Relaxed point defects in CaSrTi2O6 (Pmc21)

Each is one defect in a periodic cell, named by the atoms that it adds and removes. Nearby atoms may have rearranged, and its site needn't be the most stable one. Unless it was free, the lattice is the bulk crystal's, which may come from another functional.

Sr in place of one O atom (Ca8O47Sr9Ti16, charge +5, atomic moments summing to 0.9 μB), relaxed in r2SCAN:
80
Lattice="-7.7118 5.474 -5.4989 -7.7118 5.474 5.4989 7.7118 5.474 -5.4989" pbc="T T T"
O -3.828 9.378 -8.255
Ti -1.877 9.559 -8.166
Ti 1.874 9.558 -8.166
O 0.001 9.91 -8.225
O -1.732 8.243 -6.814
O 1.734 8.241 -6.815
O -1.94 11.1 -6.842
Ti -2.326 12.485 -5.567
O -4.038 12.773 -5.63
O 0.001 6.542 -5.546
Ti -1.952 6.705 -5.459
Ti 1.95 6.704 -5.46
O -3.865 6.973 -5.527
O 3.866 6.972 -5.527
Sr -3.876 9.511 -5.503
O -7.711 6.674 -5.418
Ti -5.798 6.839 -5.421
Ca -0.001 8.804 -5.399
Ti -5.931 12.33 -5.419
Ca -7.713 9.511 -5.319
Ca -7.712 15.118 -5.316
O -2.07 5.275 -4.273
O 2.072 5.277 -4.27
O -2.241 10.956 -4.278
O -5.692 5.441 -4.152
O 5.695 5.44 -4.154
O -5.571 10.918 -4.223
O -9.297 13.625 -4.051
O -6.126 13.626 -4.053
O -1.76 8.058 -4.044
O 1.762 8.061 -4.047
O -9.491 8.16 -4.033
O -5.932 8.161 -4.035
O 0.001 9.981 -3.199
Ca -7.714 6.856 -2.885
O -7.712 9.891 -2.903
O -3.881 3.902 -2.757
O 0.001 4.362 -2.807
Sr -3.829 6.832 -2.846
Sr 3.828 6.831 -2.846
Ti -1.917 4.159 -2.652
Ti 1.914 4.159 -2.652
O -11.6 9.372 -2.668
O -3.822 9.371 -2.669
Ti -9.621 9.598 -2.727
Ti -5.808 9.598 -2.728
Ti -1.874 9.578 -2.713
Ti 1.87 9.578 -2.713
Sr -11.565 12.307 -2.709
Sr -3.858 12.305 -2.71
Ca -0.001 6.822 -2.573
Ca -7.713 12.27 -2.599
O -2.087 5.605 -1.523
O 2.088 5.603 -1.52
O -9.759 11.014 -1.48
O -5.661 11.01 -1.477
O -1.913 11.064 -1.477
O -1.719 2.865 -1.255
O 1.722 2.862 -1.258
O -5.771 5.622 -1.338
O -9.294 8.28 -1.267
O -6.134 8.275 -1.27
O -1.497 8.364 -1.322
O 1.499 8.362 -1.324
O 0 6.379 -0.103
Ti -5.385 7.012 -0.07
O -3.674 7.301 -0.131
Sr -3.838 4.036 -0.005
Sr -11.716 9.733 -0.044
Sr -3.708 9.734 -0.044
Ti -1.915 1.366 0.078
Ti -1.781 6.857 0.079
Ca -7.714 9.594 0.193
Sr -7.713 6.029 0.537
O -5.471 5.485 1.223
O -2.142 5.442 1.273
O -9.248 7.944 1.408
O -6.174 7.945 1.407
Ca -7.713 7.07 3.256
O -5.797 5.587 4.023

Sr in place of one Ti atom (Ca8O48Sr9Ti15, charge -2), loosely relaxed in r2SCAN:
80
Lattice="-7.7118 5.474 -5.4989 -7.7118 5.474 5.4989 7.7118 5.474 -5.4989" pbc="T T T"
O -0.004 9.974 -8.393
O -3.859 9.311 -8.18
Ti -1.878 9.599 -8.192
O -2.094 11.101 -7.02
O -1.524 8.389 -6.764
O 1.629 8.373 -6.688
O 0.03 6.435 -5.624
Sr -3.834 9.688 -5.63
Ti 1.915 6.818 -5.488
Ti 5.836 6.792 -5.458
O 3.852 7.121 -5.507
O -3.612 7.312 -5.509
O -3.847 12.544 -5.465
Ti -1.864 6.843 -5.411
Sr -5.839 6.876 -5.444
Ti -5.821 12.288 -5.439
Ca 0.043 9.529 -5.273
Ca -7.684 14.886 -5.261
Ca -7.771 9.639 -5.218
O -5.486 4.973 -4.268
O -2.178 5.328 -4.284
O 2.139 5.317 -4.325
O -5.646 10.734 -4.345
O -2.091 10.795 -4.287
O 5.516 5.342 -4.236
O -9.272 8.049 -4.006
O 1.633 8.014 -3.978
O -9.363 13.533 -3.994
O -1.529 8.037 -3.947
O -6.09 13.394 -3.916
O -6.315 8.091 -3.626
O -0.026 4.564 -3.007
Sr 3.873 6.813 -2.89
Sr -3.814 6.794 -2.839
O -3.879 9.25 -2.814
O -0.009 9.954 -2.845
O -7.741 10.067 -2.778
Sr -3.895 12.329 -2.828
Ti -5.801 4.145 -2.697
Ti -1.875 4.115 -2.694
Ti 1.867 4.166 -2.711
Ti -9.583 9.606 -2.698
Ti -5.828 9.563 -2.685
Ti -1.903 9.603 -2.697
Ti 1.903 9.574 -2.74
O -3.811 3.82 -2.61
Ca 0.05 6.885 -2.557
Ca -7.697 12.382 -2.487
Ca -7.789 6.845 -2.423
O -5.645 5.69 -1.596
O 2.106 5.727 -1.606
O -2.29 11.04 -1.583
O -2.069 5.622 -1.531
O -9.856 11.061 -1.522
O -5.576 11.132 -1.543
O -1.576 2.884 -1.251
O 1.393 3.203 -1.263
O -9.346 8.351 -1.232
O -1.667 8.366 -1.229
O 1.676 8.399 -1.204
O -6.048 8.455 -1.072
O -0.238 0.667 -0.313
Sr -11.513 9.547 -0.184
Sr -3.833 4.093 -0.073
O -7.716 6.478 -0.058
O -0.002 6.518 -0.131
Sr -3.863 9.593 -0.108
Ti -1.892 6.835 0.025
O -3.848 7.077 -0.01
Ti -9.598 6.825 0.072
Ti -5.815 6.838 0.07
Ca -7.706 9.592 0.174
O -5.632 5.254 1.093
O -2.084 5.336 1.199
O -9.365 8.055 1.514
O -6.033 7.99 1.588
Sr -3.778 6.854 2.628
O -3.81 3.782 2.669
Ca -7.717 6.857 2.913
O -5.476 5.585 3.696

Sr in place of one Ti atom (Ca8O48Sr9Ti15, charge -1, atomic moments summing to 0.9 μB), loosely relaxed in r2SCAN:
80
Lattice="-7.7118 5.474 -5.4989 -7.7118 5.474 5.4989 7.7118 5.474 -5.4989" pbc="T T T"
O -0.013 9.957 -8.361
O -3.865 9.333 -8.176
Ti -1.876 9.612 -8.199
O -2.083 11.089 -6.986
O -1.576 8.361 -6.758
O 1.624 8.367 -6.683
O 0.01 6.442 -5.601
Sr -3.84 9.652 -5.616
Sr -5.98 6.84 -5.473
Ti -1.922 6.815 -5.464
Ti 1.866 6.812 -5.478
O 3.888 7.144 -5.498
O -3.69 7.258 -5.46
O -3.852 12.545 -5.475
Ti -5.803 12.282 -5.445
Ti -1.899 12.292 -5.426
Ca 0.059 9.54 -5.321
Ca -7.752 9.689 -5.237
Ca -7.667 14.806 -5.242
O -5.541 4.978 -4.275
O -2.184 5.34 -4.283
O 2.148 5.335 -4.313
O -5.635 10.732 -4.33
O -2.102 10.825 -4.251
O 5.531 5.393 -4.204
O -9.162 8.043 -4.018
O -1.567 8.048 -3.959
O 1.643 8.016 -3.983
O -9.384 13.553 -4.004
O -6.076 13.39 -3.905
O -6.189 8.065 -3.595
O -0.033 4.555 -3.007
Sr -3.857 6.82 -2.861
O 0.002 9.94 -2.898
Sr 3.85 6.799 -2.844
Ti -1.843 9.502 -2.758
Ti 1.927 9.571 -2.752
O -7.723 10.054 -2.764
Sr -3.882 12.32 -2.834
Ti -5.785 4.127 -2.703
Ti -1.876 4.13 -2.7
Ti 1.869 4.151 -2.714
O -3.831 9.337 -2.724
Ti -9.576 9.598 -2.7
Ti -5.82 9.583 -2.672
O -3.825 3.824 -2.62
Ca 0.062 6.866 -2.567
Ca -7.693 12.389 -2.495
Ca -7.746 6.857 -2.382
O -5.655 5.683 -1.578
O 2.083 5.72 -1.587
O -2.074 5.638 -1.537
O -9.864 11.06 -1.523
O -2.175 11.067 -1.526
O -5.566 11.15 -1.522
O 1.403 3.209 -1.253
O -1.586 2.908 -1.235
O -9.35 8.347 -1.249
O -1.63 8.367 -1.24
O 1.69 8.387 -1.215
O -6.046 8.463 -1.056
O -0.351 0.542 -0.531
Sr -11.534 9.554 -0.164
Sr -3.854 4.132 -0.092
O -0.001 6.548 -0.112
Sr -3.845 9.59 -0.074
O -7.716 6.502 -0.014
Ti -1.893 6.829 0.021
O -3.841 7.083 -0.011
Ti -1.954 1.402 0.076
Ti -5.801 6.85 0.061
Ca -7.717 9.585 0.174
O -5.621 5.277 1.111
O -2.066 5.333 1.199
O -9.391 8.077 1.505
O -6.015 8.003 1.594
O -3.783 3.763 2.634
Sr -3.789 6.865 2.622
Ca -7.741 6.85 2.774
O -5.427 5.548 3.72

Ca in place of one O atom (Ca9O47Sr8Ti16, charge +4), relaxed in r2SCAN:
80
Lattice="-7.7118 5.474 -5.4989 -7.7118 5.474 5.4989 7.7118 5.474 -5.4989" pbc="T T T"
O 0 9.871 -8.382
O -3.834 9.407 -8.247
Ti -1.868 9.577 -8.18
Ti 1.863 9.577 -8.18
O -1.803 11.158 -6.907
O -1.72 8.316 -6.79
O 1.722 8.314 -6.791
O -5.972 8.396 -6.725
O 0.001 6.586 -5.588
Ti -2.226 12.461 -5.583
O -3.964 12.702 -5.594
Ti -1.938 6.727 -5.466
Ti 1.936 6.726 -5.466
O -3.853 7.012 -5.511
O 3.855 7.011 -5.512
Sr -3.861 9.533 -5.514
O -7.711 6.695 -5.403
Ti -5.786 6.846 -5.417
Ca -0.001 8.92 -5.387
Ti -5.912 12.356 -5.434
Ca -7.712 15.144 -5.371
Ca -7.713 9.552 -5.278
O -2.056 5.253 -4.313
O 2.059 5.255 -4.311
O -5.576 10.898 -4.265
O -2.145 10.855 -4.322
O -5.655 5.44 -4.18
O 5.658 5.438 -4.184
O -1.731 8.028 -4.005
O 1.733 8.031 -4.007
O -9.484 8.156 -3.997
O -5.939 8.158 -3.999
O -9.357 13.607 -4.036
O -6.066 13.609 -4.038
O 0.001 9.938 -3.075
Sr -3.847 6.863 -2.852
Sr 3.845 6.86 -2.853
O -7.712 9.939 -2.896
O 0.001 4.375 -2.783
Ca -7.713 6.827 -2.827
Sr -3.823 12.321 -2.755
O -3.875 3.932 -2.748
Ti -1.922 4.206 -2.653
Ti 1.917 4.205 -2.653
O -11.597 9.394 -2.683
O -3.824 9.394 -2.685
Ti -9.611 9.626 -2.73
Ti -5.817 9.626 -2.731
Ti -1.899 9.603 -2.741
Ca -0.001 6.887 -2.563
Ca -7.713 12.313 -2.589
O -2.086 5.66 -1.562
O 2.087 5.656 -1.558
O -9.783 11.091 -1.529
O -5.638 11.087 -1.526
O -1.937 11.102 -1.48
O -5.915 5.682 -1.401
O -1.552 8.384 -1.282
O 1.555 8.382 -1.283
O -1.738 2.926 -1.224
O -9.326 8.366 -1.238
O -6.098 8.365 -1.24
O 0 6.422 -0.094
Ti -5.485 6.989 -0.083
O -3.747 7.231 -0.095
Sr -11.694 9.707 -0.07
Sr -3.732 9.707 -0.073
Sr -3.854 4.058 -0.016
Ti -1.928 1.372 0.082
Ti -1.801 6.881 0.066
Ca -7.713 9.57 0.23
Ca -7.71 6.036 0.949
O -5.562 5.385 1.183
O -2.136 5.422 1.231
O -9.167 7.884 1.415
O -6.254 7.886 1.415
Sr -3.891 6.847 2.745
Ti -5.814 4.129 2.758
Ca -7.713 7.236 3.334
O -5.774 5.625 4.023

Ca in place of one O atom (Ca9O47Sr8Ti16, charge +5, atomic moments summing to 0.9 μB), loosely relaxed in r2SCAN:
80
Lattice="-7.7118 5.474 -5.4989 -7.7118 5.474 5.4989 7.7118 5.474 -5.4989" pbc="T T T"
O 0 9.863 -8.36
O -3.835 9.411 -8.253
Ti -1.87 9.567 -8.187
Ti 1.864 9.569 -8.186
O -1.803 11.131 -6.877
O -1.732 8.294 -6.805
O 1.734 8.292 -6.806
O -5.959 8.392 -6.724
O 0 6.599 -5.564
Ti -2.237 12.467 -5.597
O -3.974 12.706 -5.61
Ti -1.94 6.732 -5.47
Ti 1.938 6.731 -5.471
O -3.855 6.996 -5.518
O 3.856 6.996 -5.519
Sr -3.861 9.531 -5.509
O -7.711 6.709 -5.405
Ti -5.786 6.848 -5.411
Ca 0 8.936 -5.424
Ti -5.913 12.35 -5.435
Ca -7.712 15.139 -5.353
Ca -7.713 9.555 -5.285
O -2.042 5.269 -4.298
O 2.045 5.271 -4.296
O -5.578 10.903 -4.254
O -2.147 10.894 -4.311
O -5.667 5.443 -4.171
O 5.669 5.44 -4.176
O -1.752 8.061 -4.028
O 1.754 8.063 -4.03
O -9.496 8.156 -3.999
O -5.927 8.159 -4.002
O -9.356 13.613 -4.046
O -6.066 13.616 -4.048
O 0.001 9.927 -3.107
Sr -3.843 6.861 -2.852
Sr 3.84 6.858 -2.853
O -7.712 9.925 -2.901
O -3.875 3.937 -2.753
O 0 4.341 -2.779
Ca -7.712 6.831 -2.821
O -11.6 9.404 -2.674
O -3.82 9.405 -2.678
Ti -9.613 9.627 -2.738
Ti -5.815 9.629 -2.739
Ti -1.889 9.593 -2.716
Ti 1.888 9.594 -2.719
Sr -3.835 12.324 -2.747
Ti -1.929 4.204 -2.646
Ti 1.924 4.202 -2.648
Ca 0 6.868 -2.576
Ca -7.713 12.308 -2.606
O -2.078 5.658 -1.556
O 2.079 5.653 -1.553
O -9.764 11.071 -1.512
O -5.656 11.069 -1.51
O -1.917 11.1 -1.483
O -5.917 5.655 -1.37
O -6.105 8.347 -1.25
O -1.542 8.38 -1.294
O 1.544 8.377 -1.295
O -1.751 2.923 -1.222
O -9.317 8.348 -1.248
O 0 6.425 -0.091
Ti -5.473 6.995 -0.096
O -3.737 7.235 -0.112
Sr -11.691 9.711 -0.055
Sr -3.737 9.712 -0.057
Sr -3.856 4.056 -0.01
Ti -1.928 1.375 0.087
Ti -1.8 6.876 0.065
Ca -7.712 9.589 0.213
Ca -7.708 6.049 0.935
O -5.559 5.423 1.195
O -2.134 5.426 1.241
O -9.187 7.883 1.416
O -6.237 7.888 1.414
Sr -3.881 6.849 2.752
Ca -7.713 7.251 3.334
O -5.794 5.622 4.021

Ca in place of one Ti atom (Ca9O48Sr8Ti15, charge -2), loosely relaxed in r2SCAN:
80
Lattice="-7.7118 5.474 -5.4989 -7.7118 5.474 5.4989 7.7118 5.474 -5.4989" pbc="T T T"
O -0.007 9.963 -8.369
O -3.858 9.305 -8.2
Ti -1.885 9.604 -8.193
O -2.11 11.099 -7.032
O -1.563 8.382 -6.75
O 1.628 8.365 -6.696
O 0.023 6.436 -5.623
Sr -3.852 9.639 -5.616
Ti 1.906 6.82 -5.485
Ca -5.824 6.857 -5.476
O 3.849 7.114 -5.505
O -3.667 7.232 -5.482
O -3.85 12.567 -5.477
Ti -1.877 6.843 -5.424
Ti -5.823 12.293 -5.443
Ca 0.037 9.528 -5.284
Ca -7.69 14.95 -5.267
Ca -7.736 9.591 -5.24
O -2.143 5.314 -4.294
O 2.129 5.315 -4.318
O 5.532 5.33 -4.254
O -5.625 10.763 -4.328
O -2.107 10.792 -4.298
O -5.523 5.085 -4.249
O -9.294 8.048 -3.991
O -1.552 8.041 -3.957
O 1.629 8.022 -3.979
O -9.353 13.522 -3.991
O -6.093 13.435 -3.939
O -6.227 8.093 -3.738
O -0.017 4.544 -2.954
Sr -3.85 6.806 -2.872
Sr 3.864 6.818 -2.884
O -0.008 9.964 -2.859
O -3.867 9.273 -2.783
O -7.733 10.038 -2.81
Sr -3.889 12.31 -2.833
O -3.82 3.808 -2.66
Ti -5.801 4.145 -2.716
Ti -1.882 4.122 -2.695
Ti 1.872 4.154 -2.703
Ti -9.59 9.603 -2.695
Ti -5.833 9.557 -2.699
Ti -1.896 9.601 -2.695
Ti 1.897 9.584 -2.727
Ca 0.034 6.885 -2.557
Ca -7.745 6.863 -2.476
Ca -7.696 12.373 -2.497
O -5.62 5.659 -1.571
O 2.111 5.699 -1.59
O -2.23 11.062 -1.575
O -2.099 5.63 -1.549
O -9.845 11.074 -1.538
O -5.584 11.121 -1.541
O 1.479 3.115 -1.26
O -1.592 2.9 -1.239
O -9.342 8.361 -1.235
O -1.645 8.375 -1.228
O 1.654 8.39 -1.211
O -6.073 8.425 -1.127
O -0.176 0.772 -0.234
Sr -11.542 9.577 -0.153
Sr -3.847 4.095 -0.091
O -7.716 6.458 -0.094
O -0.003 6.484 -0.135
Sr -3.869 9.597 -0.108
Ti -1.869 1.329 0.049
Ti -1.892 6.83 0.034
O -3.852 7.094 -0.002
Ti -9.6 6.823 0.07
Ti -5.822 6.831 0.064
Ca -7.705 9.582 0.194
O -5.619 5.275 1.125
O -2.097 5.327 1.19
O -9.342 8.042 1.518
O -6.059 8.006 1.559
Sr -3.813 6.842 2.636
O -3.824 3.798 2.691
Ca -7.701 6.867 2.958
O -5.516 5.582 3.765

Ti in place of one O atom (Ca8O47Sr8Ti17, charge +2), loosely relaxed in r2SCAN:
80
Lattice="-7.7118 5.474 -5.4989 -7.7118 5.474 5.4989 7.7118 5.474 -5.4989" pbc="T T T"
O 0.066 9.998 -8.56
Ti -1.856 9.625 -8.247
O -3.852 9.418 -8.139
Ti 1.866 9.533 -8.135
O -1.942 11.163 -7.085
O 1.568 8.401 -6.727
O -1.531 8.512 -6.695
O -5.949 13.864 -6.663
O 0.052 6.382 -5.584
Ti -6.045 7.021 -5.461
Ti -1.663 7.021 -5.461
O 3.858 7.16 -5.536
Sr -3.854 9.61 -5.55
Ti -5.867 12.189 -5.473
O -3.854 12.151 -5.478
Ti -1.841 12.189 -5.473
Ti 1.936 6.817 -5.43
Ti 5.78 6.817 -5.43
Ca -7.709 14.958 -5.384
Ca -7.802 9.629 -5.179
Ca 0.094 9.63 -5.18
O -5.226 5.484 -4.547
O -2.481 5.485 -4.547
O 2.184 5.385 -4.262
O 5.535 5.385 -4.262
O -5.774 10.743 -4.278
O -1.932 10.742 -4.279
O -9.392 8.117 -3.956
O 1.686 8.118 -3.956
O -5.947 13.524 -3.975
O -9.412 13.586 -3.995
O -6.126 8.081 -3.94
O -1.581 8.081 -3.939
O -0.06 4.523 -3.061
Sr -3.854 6.842 -2.788
Sr 3.858 6.834 -2.78
O -3.854 9.389 -2.785
Sr -3.852 12.222 -2.757
Ti 1.86 4.153 -2.749
Ti -5.833 9.612 -2.663
Ti -1.871 9.613 -2.664
O -7.759 9.951 -2.667
O 0.053 9.952 -2.667
O -3.853 3.85 -2.635
Ti -1.863 4.059 -2.636
Ca -7.737 6.878 -2.552
Ca 0.031 6.878 -2.552
O -11.565 9.418 -2.626
Ti -9.652 9.598 -2.636
Ca -7.729 12.323 -2.626
O -5.686 5.643 -1.58
O -2.021 5.644 -1.581
O 1.948 5.688 -1.587
O -9.929 11.349 -1.62
O -5.595 11.112 -1.507
O -2.113 11.11 -1.507
O -1.563 2.927 -1.229
O 1.538 3.038 -1.196
O -9.47 8.391 -1.164
O -6.03 8.367 -1.23
O -1.676 8.367 -1.229
Ti -11.565 11.211 -0.502
O -0.046 0.909 -0.088
O -3.853 7.074 -0.09
Sr -3.853 9.598 -0.107
Sr -3.855 4.137 -0.03
O -7.687 6.578 -0.043
O -0.021 6.576 -0.042
Ti -5.803 6.823 -0.008
Ti -1.904 6.823 -0.007
Ca -7.709 9.483 0.115
Sr -11.565 8.903 0.378
O -5.635 5.359 1.204
O -2.072 5.357 1.203
O -9.472 8.05 1.523
O -6.005 8.113 1.503
Sr -3.853 6.998 2.367
Ti -5.766 4.123 2.862
Ca -7.687 6.85 2.873
O -5.489 5.875 3.88

Ti in place of one O atom (Ca8O47Sr8Ti17, charge +4), loosely relaxed in r2SCAN:
80
Lattice="-7.7118 5.474 -5.4989 -7.7118 5.474 5.4989 7.7118 5.474 -5.4989" pbc="T T T"
O 0.001 9.852 -8.283
Ti -1.896 9.555 -8.227
Ti 1.89 9.555 -8.227
O -2.083 11.147 -7.132
O -1.799 8.337 -6.79
O 1.8 8.335 -6.791
O -5.864 8.444 -6.671
O 0 6.637 -5.686
Ti -2.038 12.34 -5.68
Ti -1.902 6.744 -5.474
Ti 1.9 6.742 -5.475
O -3.837 6.984 -5.453
O 3.838 6.983 -5.453
Ca 0 9.114 -5.455
Sr -3.798 9.561 -5.513
O -7.711 6.728 -5.385
Ti -5.761 6.812 -5.423
Ti 5.758 6.813 -5.422
Ti -5.861 12.321 -5.42
O -3.852 12.546 -5.39
Ca -7.712 15.132 -5.367
Ca -7.713 9.619 -5.224
O -1.69 10.716 -4.521
O -1.949 5.219 -4.331
O 1.951 5.219 -4.33
O -5.698 5.32 -4.306
O 5.701 5.318 -4.309
O -5.681 10.808 -4.32
O -1.685 7.996 -3.987
O 1.686 7.996 -3.988
O -9.335 13.542 -4.025
O -6.086 13.543 -4.027
O -9.493 8.08 -3.931
O -5.93 8.082 -3.933
O -3.828 3.884 -2.889
O 3.83 3.886 -2.888
Sr -3.845 6.914 -2.879
Sr 3.841 6.912 -2.878
O -7.712 9.906 -2.853
O 0.001 9.903 -2.888
Ca -7.713 6.799 -2.832
O -3.787 9.493 -2.828
Sr -3.806 12.33 -2.762
O 0 4.326 -2.673
Ti -9.606 9.622 -2.741
Ti -5.822 9.622 -2.743
Ti -1.875 9.559 -2.693
Ti 1.874 9.557 -2.694
Ti -1.958 4.246 -2.63
Ti 1.953 4.243 -2.63
Ca -0.001 6.852 -2.587
Ca -7.713 12.312 -2.598
Ca -0.002 2.029 -1.984
O -5.626 5.67 -1.63
O -2.145 5.699 -1.583
O 2.144 5.694 -1.582
O -9.81 11.089 -1.552
O -5.612 11.086 -1.55
O -1.953 11.147 -1.544
O -1.681 8.39 -1.254
O 1.683 8.386 -1.255
O -1.847 2.976 -1.168
O -9.396 8.393 -1.216
O -6.026 8.391 -1.216
O 0 6.49 -0.174
Ti -5.674 6.865 -0.182
Sr -11.607 9.625 -0.073
Sr -3.819 9.626 -0.074
Sr -3.915 4.086 -0.014
Ti -1.855 6.848 0.081
O -3.858 7.074 0.114
Ca -7.712 9.482 0.262
O -6.013 5.241 0.984
O -2.029 5.333 1.177
Ti -7.708 6.137 1.438
O -9.028 7.69 1.472
O -6.393 7.691 1.475
O -3.922 4.018 2.674
Sr -3.91 6.856 2.738
O -5.758 5.668 3.958

Ti in place of one O atom (Ca8O47Sr8Ti17, charge +6), loosely relaxed in r2SCAN:
80
Lattice="-7.7118 5.474 -5.4989 -7.7118 5.474 5.4989 7.7118 5.474 -5.4989" pbc="T T T"
Ti -1.903 9.573 -8.234
Ti 1.901 9.573 -8.234
O 0 9.747 -8.091
O -2.054 11.175 -7.118
O -1.936 8.311 -6.809
O 1.934 8.308 -6.812
O -5.808 8.44 -6.716
O 0 6.676 -5.754
Ca 0 9.035 -5.708
Ti -2.115 12.366 -5.663
Ti -1.913 6.721 -5.521
Ti 1.912 6.721 -5.522
O -7.712 6.848 -5.463
Ti -5.749 6.795 -5.504
Ti 5.749 6.795 -5.504
Sr -3.822 9.549 -5.499
O -3.833 6.989 -5.356
O 3.833 6.989 -5.356
Ti -5.89 12.318 -5.401
Ca -7.712 15.128 -5.424
O -3.866 12.535 -5.349
Ca -7.712 9.56 -5.191
O -1.489 10.621 -4.699
O -1.892 5.254 -4.304
O 1.893 5.254 -4.303
O -5.837 5.353 -4.28
O 5.839 5.353 -4.282
O -5.706 10.846 -4.256
O -6.103 13.577 -4.05
O -9.32 13.576 -4.049
O -9.479 8.134 -3.923
O -5.945 8.134 -3.924
O -1.606 8.053 -3.946
O 1.605 8.053 -3.947
Ca -7.711 6.713 -2.993
O -3.834 3.958 -2.948
O 3.835 3.96 -2.948
Sr -3.875 6.893 -2.892
Sr 3.874 6.894 -2.892
O -3.756 9.486 -2.846
O -7.712 9.896 -2.755
O 0 4.316 -2.663
Ti -1.898 9.459 -2.706
Ti 1.898 9.46 -2.707
Ti -9.589 9.589 -2.748
Ti -5.834 9.588 -2.748
Ca -7.711 12.286 -2.673
Sr -11.563 12.383 -2.722
Sr -3.861 12.381 -2.724
Ti -1.974 4.294 -2.613
Ti 1.973 4.294 -2.614
Ca 0 6.775 -2.64
O -0.001 10.243 -2.588
Ca 0 2.104 -2.053
O -5.656 5.699 -1.617
O -2.168 5.714 -1.549
O 2.169 5.713 -1.548
O -9.851 11.063 -1.498
O -5.573 11.061 -1.496
O -2.082 11.155 -1.503
O -1.662 8.386 -1.252
O 1.664 8.385 -1.253
O -1.903 2.968 -1.215
O -9.439 8.397 -1.159
O -5.987 8.395 -1.16
O 0 6.461 -0.175
Ti -5.596 6.892 -0.164
Sr -11.63 9.664 -0.057
Sr -3.795 9.664 -0.057
Sr -3.89 4.074 -0.001
Ti -1.822 6.844 0.098
O -3.846 7.063 0.152
Ca -7.712 9.513 0.233
O -6.224 5.147 0.799
O -2.004 5.371 1.241
O -8.989 7.541 1.433
O -6.434 7.54 1.433
Ti -7.712 5.933 1.517
O -3.957 4.013 2.652
O -5.631 5.68 3.996

Ti in place of one O atom (Ca8O47Sr8Ti17, charge +3, atomic moments summing to 0.9 μB), loosely relaxed in r2SCAN:
80
Lattice="-7.7118 5.474 -5.4989 -7.7118 5.474 5.4989 7.7118 5.474 -5.4989" pbc="T T T"
O 0.064 9.985 -8.56
Ti -1.859 9.621 -8.244
O -3.852 9.41 -8.135
Ti 1.869 9.54 -8.143
O -1.939 11.139 -7.073
O 1.568 8.394 -6.74
O -1.52 8.488 -6.707
O -5.936 13.861 -6.683
O 0.067 6.374 -5.578
Ti -6.069 7.025 -5.455
Ti -1.638 7.026 -5.455
O 3.859 7.161 -5.547
Sr -3.855 9.604 -5.542
O -3.853 12.144 -5.493
Ti -5.868 12.182 -5.461
Ti -1.839 12.182 -5.46
Ti 1.944 6.821 -5.423
Ti 5.773 6.822 -5.423
Ca -7.701 14.95 -5.384
Ca -7.808 9.645 -5.207
Ca 0.1 9.646 -5.207
O -5.238 5.502 -4.529
O -2.467 5.501 -4.53
O -5.771 10.745 -4.273
O -1.934 10.744 -4.274
O 2.189 5.403 -4.249
O 5.53 5.403 -4.249
O -9.392 8.127 -3.967
O 1.686 8.127 -3.967
O -5.936 13.527 -3.991
O -9.424 13.592 -4.006
O -6.131 8.097 -3.946
O -1.577 8.097 -3.945
O -0.057 4.51 -3.06
Sr -3.853 6.846 -2.767
Sr 3.859 6.829 -2.759
O -3.854 9.395 -2.783
Ti 1.862 4.148 -2.746
Ti -5.833 9.614 -2.651
Ti -1.874 9.614 -2.651
O -7.765 9.957 -2.669
O 0.059 9.956 -2.669
Sr -3.854 12.227 -2.749
O -3.853 3.856 -2.647
Ti -1.865 4.066 -2.644
O -11.565 9.422 -2.643
Ti -9.646 9.594 -2.642
Ca -7.724 12.336 -2.633
Ca -7.74 6.869 -2.55
Ca 0.033 6.87 -2.55
O -5.69 5.636 -1.574
O -2.016 5.637 -1.575
O 1.945 5.664 -1.573
O -9.934 11.327 -1.605
O -5.597 11.102 -1.497
O -2.11 11.103 -1.497
O -1.563 2.92 -1.242
O 1.528 3.014 -1.209
O -9.482 8.389 -1.183
O -6.03 8.363 -1.243
O -1.675 8.364 -1.242
Ti -11.564 11.249 -0.467
O -0.061 0.901 -0.084
O -7.689 6.592 -0.051
O -0.018 6.59 -0.05
O -3.853 7.073 -0.095
Sr -3.853 9.597 -0.084
Sr -3.854 4.136 -0.037
Ti -5.804 6.822 -0.005
Ti -1.904 6.822 -0.004
Ca -7.718 9.475 0.115
Sr -11.566 8.889 0.375
O -5.635 5.371 1.205
O -2.073 5.37 1.204
O -9.483 8.053 1.508
O -5.993 8.119 1.492
Sr -3.855 6.986 2.37
Ti -5.773 4.12 2.857
Ca -7.693 6.862 2.866
O -5.484 5.852 3.895
